Relaxed crystal structures

Y2BiO5 (Immm), relaxed in r2SCAN+rVV10:
{"group": "Immm", "cell": {"a": 3.802, "b": 4.058, "c": 15.39}, "sites": [["Y", "4i", 0, 0, 0.3264], ["Bi", "2a", 0, 0, 0], ["O", "2d", 0.5, 0, 0.5], ["O", "4j", 0.5, 0, 0.0898], ["O", "4j", 0.5, 0, 0.2673]]}

Y2BiO5 (P21/c), relaxed in r2SCAN+rVV10:
{"group": "P2_1/c", "cell": {"a": 7.648, "b": 5.479, "c": 11.71, "beta": 107.83}, "sites": [["Bi", "2a", 0, 0, 0], ["Bi", "2b", 0.5, 0, 0], ["Y", "4e", 0.357, 0.4755, 0.1754], ["Y", "4e", 0.8295, 0.5198, 0.18], ["O", "4e", 0.2294, 0.2325, -0.0037], ["O", "4e", 0.023, 0.234, 0.1555], ["O", "4e", 0.1444, 0.7732, 0.1315], ["O", "4e", 0.6083, 0.255, 0.1563], ["O", "4e", 0.5729, 0.7379, 0.1694]]}

Y2BiO5 (P-1), relaxed in r2SCAN+rVV10:
{"group": "P-1", "cell": {"a": 6.597, "b": 8.516, "c": 9.233, "alpha": 113.77, "beta": 88.8, "gamma": 103.57}, "sites": [["Bi", "2i", 0.9629, 0.1186, 0.2027], ["Y", "2i", 0.8678, 0.3347, 0.6076], ["Bi", "2i", 0.7816, 0.5982, 0.0629], ["Y", "2i", 0.6773, 0.8667, 0.4818], ["Y", "2i", 0.6523, 0.1284, 0.8896], ["Y", "2i", 0.5852, 0.388, 0.3089], ["O", "2i", 0.0582, 0.626, 0.6563], ["O", "2i", 1.0039, 0.8609, 0.0294], ["O", "2i", 0.9077, 0.0641, 0.4035], ["O", "2i", 0.8776, 0.3853, 0.8688], ["O", "2i", 0.8001, 0.6443, 0.3221], ["O", "2i", 0.7208, 0.8434, 0.7313], ["O", "2i", 0.6503, 0.0799, 0.1351], ["O", "2i", 0.5772, 0.3871, 0.5496], ["O", "2i", 0.4559, 0.642, 0.9414], ["O", "2i", 0.4017, 0.8836, 0.351]]}

Y2BiO5 (P-1), relaxed in r2SCAN+rVV10:
{"group": "P-1", "cell": {"a": 6.569, "b": 7.659, "c": 10.01, "alpha": 113.11, "beta": 89.6, "gamma": 90.8}, "sites": [["Bi", "1a", 0, 0, 0], ["Bi", "1c", 0, 0.5, 0], ["Bi", "2i", 0.1785, 0.4128, 0.3529], ["Y", "2i", 0.3458, 0.8503, 0.6934], ["Y", "2i", 0.5381, 0.2556, -0.0035], ["Y", "2i", 0.6871, 0.667, 0.3147], ["Y", "2i", 0.8395, 0.057, 0.6513], ["O", "2i", 0.0434, 0.1127, 0.2223], ["O", "2i", 0.1647, 0.5792, 0.5877], ["O", "2i", 0.3094, 0.0127, 0.946], ["O", "2i", 0.5142, 0.3837, 0.2327], ["O", "2i", 0.6443, 0.7721, 0.5609], ["O", "2i", 0.8903, 0.2483, 1], ["O", "2i", 0.0168, 0.6372, 0.2325], ["O", "2i", 0.1777, 1.0052, 0.581], ["O", "2i", 0.3035, 0.441, 0.9599], ["O", "2i", 0.4627, 0.8452, 0.2497]]}

Y2BiO5 (P21/c), relaxed in r2SCAN+rVV10:
{"group": "P2_1/n", "cell": {"a": 9.468, "b": 11.323, "c": 9.201, "beta": 110.18}, "sites": [["Bi", "4e", 0.0571, 0.9213, 0.1775], ["Bi", "4e", 0.6655, 0.1037, 0.0853], ["Y", "4e", 0.797, 0.9133, 0.4582], ["Y", "4e", 0.4513, 0.7369, 0.3201], ["Y", "4e", 0.6634, 0.7336, 0.0401], ["Y", "4e", 0.4594, 0.0973, 0.3337], ["O", "4e", 0.5375, 0.9063, 0.4224], ["O", "4e", 0.0103, 0.923, 0.3835], ["O", "4e", 0.4319, 0.7459, 0.0764], ["O", "4e", 0.9113, 0.7836, 0.0674], ["O", "4e", 0.2046, 0.0593, 0.2851], ["O", "4e", 0.7015, 0.077, 0.3397], ["O", "4e", 0.2043, 0.7841, 0.2694], ["O", "4e", 0.705, 0.7613, 0.2969], ["O", "4e", 0.4304, 0.1007, 0.0827], ["O", "4e", 0.9161, 0.0691, 0.0532]]}

Y2BiO5 (P21), relaxed in r2SCAN+rVV10:
{"group": "P2_1", "cell": {"a": 6.508, "b": 11.238, "c": 6.616, "beta": 107.36}, "sites": [["Bi", "2a", -0.006, 0, 0.7591], ["Y", "2a", 0.513, -0.0042, 0.2797], ["Bi", "2a", -0.0012, 0.1621, 0.2989], ["Y", "2a", 0.9986, 0.8502, 0.2171], ["Y", "2a", 0.4597, 0.1731, 0.7613], ["Y", "2a", 0.533, 0.8211, 0.7574], ["O", "2a", 0.0785, 0.032, 0.089], ["O", "2a", 0.9039, 0.9749, 0.4282], ["O", "2a", 0.3098, 0.9669, 0.8033], ["O", "2a", 0.664, 0.0185, 0.6814], ["O", "2a", 0.08, 0.1718, 0.6954], ["O", "2a", 0.9194, 0.8279, 0.8632], ["O", "2a", 0.6027, 0.1555, 0.1174], ["O", "2a", 0.3553, 0.8317, 0.3763], ["O", "2a", 0.3485, 0.1573, 0.404], ["O", "2a", 0.6344, 0.8476, 0.1136]]}

Y2BiO5 (P21), relaxed in r2SCAN+rVV10:
{"group": "P2_1", "cell": {"a": 6.546, "b": 11.317, "c": 6.531, "beta": 107.46}, "sites": [["Bi", "2a", 0.001, -0.0009, 0.7479], ["Bi", "2a", 0.5137, 1, 0.272], ["Y", "2a", -0.0004, 0.1544, 0.2953], ["Y", "2a", 1.0028, 0.8447, 0.2012], ["Y", "2a", 0.4617, 0.1737, 0.7575], ["Y", "2a", 0.5343, 0.8234, 0.7467], ["O", "2a", 0.0716, 0.0284, 0.0742], ["O", "2a", 0.9184, 0.9715, 0.4165], ["O", "2a", 0.3231, 0.9792, 0.7985], ["O", "2a", 0.6708, 0.0174, 0.6753], ["O", "2a", 0.0609, 0.1739, 0.6568], ["O", "2a", 0.9338, 0.8255, 0.8387], ["O", "2a", 0.6468, 0.1708, 0.1321], ["O", "2a", 0.3565, 0.8278, 0.3692], ["O", "2a", 0.356, 0.1598, 0.3987], ["O", "2a", 0.6475, 0.8352, 0.1017]]}

Y2BiO5 (P-1), relaxed in r2SCAN+rVV10:
{"group": "P-1", "cell": {"a": 6.454, "b": 8.461, "c": 9.478, "alpha": 111.34, "beta": 89.13, "gamma": 104.95}, "sites": [["Bi", "1a", 0, 0, 0], ["Bi", "1h", 0.5, 0.5, 0.5], ["Bi", "2i", 0.6583, 0.0383, 0.6615], ["Y", "2i", 0.9554, 0.2583, 0.4317], ["Y", "2i", 0.8537, 0.5151, 0.8479], ["Y", "2i", 0.7262, 0.7073, 0.2528], ["Y", "2i", 0.5706, 0.2367, 0.0495], ["O", "2i", 0.2024, 0.2121, 0.9573], ["O", "2i", 0.2038, 0.5388, 0.4677], ["O", "2i", 0.0777, 0.7867, 0.8176], ["O", "2i", 0.9393, 0.2618, 0.6701], ["O", "2i", 0.8221, 0.48, 0.0775], ["O", "2i", 0.6999, 0.7434, 0.5121], ["O", "2i", 0.6938, 0.9957, 0.9027], ["O", "2i", 0.5091, 0.5597, 0.7408], ["O", "2i", 0.4171, 0.7225, 0.1718], ["O", "2i", 0.3019, 0.9913, 0.6004]]}

Y2BiO5 (P-1), relaxed in r2SCAN+rVV10:
{"group": "P-1", "cell": {"a": 6.526, "b": 8.463, "c": 9.229, "alpha": 111.89, "beta": 90.36, "gamma": 103.47}, "sites": [["Bi", "2i", 0.9665, 0.118, 0.1984], ["Bi", "2i", 0.8671, 0.3351, 0.6215], ["Y", "2i", 0.7762, 0.6004, 0.05], ["Y", "2i", 0.6877, 0.8678, 0.4838], ["Y", "2i", 0.6492, 0.1309, 0.891], ["Y", "2i", 0.5821, 0.3893, 0.3001], ["O", "2i", 0.0548, 0.6236, 0.6852], ["O", "2i", 0.9878, 0.8543, 0.0315], ["O", "2i", 0.933, 0.0424, 0.3874], ["O", "2i", 0.8683, 0.384, 0.8694], ["O", "2i", 0.769, 0.6457, 0.2954], ["O", "2i", 0.7135, 0.8416, 0.7388], ["O", "2i", 0.6521, 0.0816, 0.1301], ["O", "2i", 0.5761, 0.3888, 0.5462], ["O", "2i", 0.4863, 0.6482, 0.9567], ["O", "2i", 0.4127, 0.8947, 0.3518]]}

Y2BiO5 (P1), relaxed in r2SCAN+rVV10:
{"group": "P1", "cell": {"a": 6.551, "b": 8.491, "c": 9.224, "alpha": 112.8, "beta": 89.56, "gamma": 103.48}, "sites": [["Bi", "1a", 0.965, 0.118, 0.2], ["Bi", "1a", 0.0359, 0.881, 0.7976], ["Bi", "1a", 0.8645, 0.3337, 0.6205], ["Y", "1a", 0.1306, 0.6642, 0.389], ["Bi", "1a", 0.777, 0.6055, 0.0653], ["Y", "1a", 0.2204, 0.4049, 0.9541], ["Y", "1a", 0.678, 0.8631, 0.4846], ["Y", "1a", 0.3109, 0.1276, 0.5166], ["Y", "1a", 0.6477, 0.1297, 0.8937], ["Y", "1a", 0.3457, 0.8682, 0.1119], ["Y", "1a", 0.5807, 0.386, 0.3074], ["Y", "1a", 0.4137, 0.6077, 0.6984], ["O", "1a", 0.0563, 0.6224, 0.6642], ["O", "1a", 0.9443, 0.3732, 0.3229], ["O", "1a", -0.001, 0.8619, 0.0272], ["O", "1a", 0.0104, 0.1465, 0.9641], ["O", "1a", 0.921, 0.0373, 0.3857], ["O", "1a", 0.0791, 0.9261, 0.5913], ["O", "1a", 0.8641, 0.3871, 0.8748], ["O", "1a", 0.1216, 0.62, 0.1348], ["O", "1a", 0.7892, 0.6389, 0.3207], ["O", "1a", 0.2162, 0.3464, 0.7029], ["O", "1a", 0.7172, 0.8434, 0.7381], ["O", "1a", 0.2828, 0.1565, 0.2669], ["O", "1a", 0.651, 0.0802, 0.1309], ["O", "1a", 0.3484, 0.9173, 0.8661], ["O", "1a", 0.57, 0.3854, 0.5502], ["O", "1a", 0.4196, 0.612, 0.4565], ["O", "1a", 0.4604, 0.6443, 0.9498], ["O", "1a", 0.5096, 0.3551, 0.0521], ["O", "1a", 0.4042, 0.8853, 0.3539], ["O", "1a", 0.5883, 0.1074, 0.6514]]}

LaY4BiO10 (P-1), no spin, relaxed in r2SCAN+rVV10:
{"group": "P-1", "cell": {"a": 6.612, "b": 8.543, "c": 9.211, "alpha": 113.36, "beta": 89.03, "gamma": 103.27}, "sites": [["Bi", "2i", 0.9643, 0.1219, 0.2046], ["Y", "2i", 0.869, 0.3315, 0.6115], ["La", "2i", 0.7796, 0.6082, 0.0558], ["Y", "2i", 0.6754, 0.8664, 0.4843], ["Y", "2i", 0.6515, 0.1291, 0.8906], ["Y", "2i", 0.5855, 0.391, 0.3086], ["O", "2i", 0.0544, 0.6229, 0.6626], ["O", "2i", 1.0015, 0.8644, 0.0325], ["O", "2i", 0.9085, 0.0643, 0.4041], ["O", "2i", 0.8663, 0.3742, 0.8653], ["O", "2i", 0.7948, 0.6462, 0.3212], ["O", "2i", 0.7206, 0.843, 0.7326], ["O", "2i", 0.6533, 0.082, 0.1356], ["O", "2i", 0.5803, 0.386, 0.548], ["O", "2i", 0.4775, 0.6509, 0.9453], ["O", "2i", 0.4082, 0.8871, 0.3511]]}

LaY4BiO10 (P-1), no spin, relaxed in r2SCAN+rVV10:
{"group": "P-1", "cell": {"a": 6.568, "b": 7.652, "c": 10.021, "alpha": 112.72, "beta": 90.48, "gamma": 90.97}, "sites": [["Bi", "1a", 0, 0, 0], ["Bi", "1c", 0, 0.5, 0], ["La", "2i", 0.1795, 0.4194, 0.3456], ["Y", "2i", 0.345, 0.8503, 0.6932], ["Y", "2i", 0.5418, 0.2542, -0.0043], ["Y", "2i", 0.6908, 0.6653, 0.3141], ["Y", "2i", 0.8272, 0.0522, 0.6437], ["O", "2i", 0.0638, 0.0966, 0.2173], ["O", "2i", 0.1727, 0.5763, 0.5926], ["O", "2i", 0.3094, 0.0109, 0.9452], ["O", "2i", 0.4975, 0.3861, 0.229], ["O", "2i", 0.6211, 0.7772, 0.5519], ["O", "2i", 0.8989, 0.2663, 1.0331], ["O", "2i", 0.0333, 0.6398, 0.2342], ["O", "2i", 0.1709, 1.0102, 0.5883], ["O", "2i", 0.3013, 0.4388, 0.9577], ["O", "2i", 0.462, 0.8405, 0.246]]}

Y2BiO5 (P21/c), no spin, relaxed in r2SCAN+rVV10:
{"group": "P2_1/n", "cell": {"a": 9.4, "b": 11.227, "c": 9.244, "beta": 109.68}, "sites": [["Bi", "4e", 0.0569, 0.9167, 0.1734], ["Y", "4e", 0.6644, 0.0903, 0.0738], ["Bi", "4e", 0.7907, 0.9057, 0.4498], ["Y", "4e", 0.4501, 0.7339, 0.319], ["Y", "4e", 0.6627, 0.7368, 0.0445], ["Y", "4e", 0.4571, 0.0949, 0.3263], ["O", "4e", 0.5277, 0.9057, 0.4241], ["O", "4e", 0.0035, 0.907, 0.3744], ["O", "4e", 0.4294, 0.7623, 0.0783], ["O", "4e", 0.9085, 0.7823, 0.0623], ["O", "4e", 0.2021, 0.0553, 0.2618], ["O", "4e", 0.6968, 0.0755, 0.3213], ["O", "4e", 0.1992, 0.7751, 0.2639], ["O", "4e", 0.6983, 0.7595, 0.2966], ["O", "4e", 0.4163, 0.0826, 0.0637], ["O", "4e", 0.9037, 0.0654, 0.0544]]}

Y2BiO5 (P21/c), relaxed in r2SCAN+rVV10:
{"group": "P2_1/c", "cell": {"a": 9.037, "b": 11.388, "c": 10.808, "beta": 124.26}, "sites": [["Y", "4e", 0.1043, 0.0999, 0.1524], ["Y", "4e", 0.1515, 0.0821, 0.685], ["Y", "4e", 0.3525, 0.246, 0.5176], ["Y", "4e", 0.3634, 0.5656, 0.5489], ["Bi", "4e", 0.1195, 0.7354, 0.1888], ["Bi", "4e", 0.4101, 0.5649, 0.0864], ["O", "4e", 0.0949, 0.2354, 0.7807], ["O", "4e", 0.1039, 0.5664, 0.2979], ["O", "4e", 0.1161, 0.2356, 0.5352], ["O", "4e", 0.1395, 0.5803, 0.5838], ["O", "4e", 0.1545, 0.5739, 0.0435], ["O", "4e", 0.3379, 0.0531, 0.4044], ["O", "4e", 0.3787, 0.0872, 0.9272], ["O", "4e", 0.3848, 0.7264, 0.9889], ["O", "4e", 0.4082, 0.116, 0.1918], ["O", "4e", 0.4282, 0.0962, 0.6921]]}

LaY4BiO10 (P21/c), no spin, relaxed in r2SCAN+rVV10:
{"group": "P2_1/c", "cell": {"a": 9.134, "b": 11.37, "c": 10.857, "beta": 124.46}, "sites": [["Y", "4e", 0.0958, 0.0996, 0.1528], ["Y", "4e", 0.1543, 0.0873, 0.6843], ["Y", "4e", 0.3444, 0.2441, 0.5129], ["Y", "4e", 0.367, 0.5578, 0.5507], ["La", "4e", 0.1357, 0.7395, 0.1967], ["Bi", "4e", 0.4059, 0.5647, 0.082], ["O", "4e", 0.0986, 0.2392, 0.7798], ["O", "4e", 0.1124, 0.5615, 0.3052], ["O", "4e", 0.1237, 0.2436, 0.5421], ["O", "4e", 0.1484, 0.5787, 0.5873], ["O", "4e", 0.1541, 0.5757, 0.0429], ["O", "4e", 0.3389, 0.0535, 0.4], ["O", "4e", 0.3824, 0.0909, 0.9255], ["O", "4e", 0.3745, 0.7227, 0.9725], ["O", "4e", 0.4402, 0.1208, 0.1987], ["O", "4e", 0.428, 0.0961, 0.6883]]}
